Relaxed crystal structures

Na3FeF6 (R-3), relaxed in r2SCAN+U:
{"group": "R-3", "cell": {"a": 5.661, "c": 13.893}, "sites": [["Fe", "3a", 0, 0, 0], ["Na", "3b", 0, 0, 0.5], ["Na", "6c", 0, 0, 0.2222], ["F", "18f", 0.257, 0.2918, 0.083]]}

CaFeF4 (I4/mcm), relaxed in r2SCAN+U:
{"group": "I4/mcm", "cell": {"a": 5.337, "c": 10.679}, "sites": [["Ca", "4a", 0, 0, 0.25], ["Fe", "4d", 0, 0.5, 0], ["F", "16l", 0.1997, 0.6997, 0.1265]]}

BaFeF4 (I4/mcm), relaxed in r2SCAN+U:
{"group": "I4/mcm", "cell": {"a": 6.032, "c": 11.217}, "sites": [["Ba", "4a", 0, 0, 0.25], ["Fe", "4d", 0, 0.5, 0], ["F", "16l", 0.1651, 0.6651, 0.1225]]}
